Relaxed crystal structures

NbO2I (Pnma), relaxed in r2SCAN:
{"group": "Pnma", "cell": {"a": 21.577, "b": 3.771, "c": 3.941}, "sites": [["Nb", "4c", 0.0643, 0.25, 0.0496], ["O", "4c", 0.9687, 0.25, 0.0046], ["O", "4c", 0.07, 0.25, 0.5019], ["I", "4c", 0.1702, 0.75, -0.0019]]}

NbO2I (Pnma), relaxed in r2SCAN:
{"group": "Pnma", "cell": {"a": 22.489, "b": 3.892, "c": 3.999}, "sites": [["Nb", "4c", 0.057, 0.25, 0.0782], ["O", "4c", 0.9621, 0.25, -0.0101], ["O", "4c", 0.0565, 0.25, 0.52], ["I", "4c", 0.1752, 0.25, 0.0071]]}

RhNbO4 (Cmmm), relaxed in r2SCAN:
{"group": "Cmmm", "cell": {"a": 6.511, "b": 6.589, "c": 3.116}, "sites": [["Nb", "2a", 0, 0, 0], ["Rh", "2c", 0.5, 0, 0.5], ["O", "4g", 0.3025, 0, 0], ["O", "4j", 0, 0.1921, 0.5]]}

RhNbO4 (Imma), relaxed in r2SCAN:
{"group": "Imma", "cell": {"a": 6.236, "b": 6.497, "c": 6.478}, "sites": [["Rh", "4c", 0.25, 0.25, 0.25], ["Nb", "4e", 0, 0.25, 0.7], ["O", "8h", 0, 0.0542, 0.2812], ["O", "8i", 0.2243, 0.25, 0.9389]]}

RhNbO4 (Cmcm), relaxed in r2SCAN:
{"group": "Cmcm", "cell": {"a": 6.482, "b": 6.556, "c": 6.266}, "sites": [["Nb", "4c", 0, 0.0365, 0.25], ["Rh", "4b", 0, 0.5, 0], ["O", "8g", 0.3022, 0.0025, 0.25], ["O", "8f", 0, 0.1912, 0.9905]]}

RhNbO4 (C2/m), no spin, relaxed in r2SCAN:
{"group": "C2/m", "cell": {"a": 9.181, "b": 6.261, "c": 4.633, "beta": 90.56}, "sites": [["Rh", "4g", 0, 0.2522, 0], ["Nb", "4i", 0.7673, 0, 0.4629], ["O", "4i", 0.9046, 0, 0.7968], ["O", "4i", 0.6029, 0, 0.1904], ["O", "8j", 0.8462, 0.2607, 0.3106]]}

Nb4O9I2 (Imm2), relaxed in r2SCAN:
{"group": "Imm2", "cell": {"a": 34.693, "b": 3.766, "c": 3.967}, "sites": [["Nb", "4c", 0.0547, 0, 0.055], ["Nb", "4c", 0.3656, 0, 0.432], ["O", "2a", 0, 0, -0.005], ["O", "4c", 0.0548, 0, 0.5039], ["O", "4c", 0.4282, 0, 0.4942], ["O", "4c", 0.3628, 0, 0.9847], ["O", "4c", 0.1153, 0, -0.0122], ["I", "4c", 0.2005, 0, -0.0169]]}
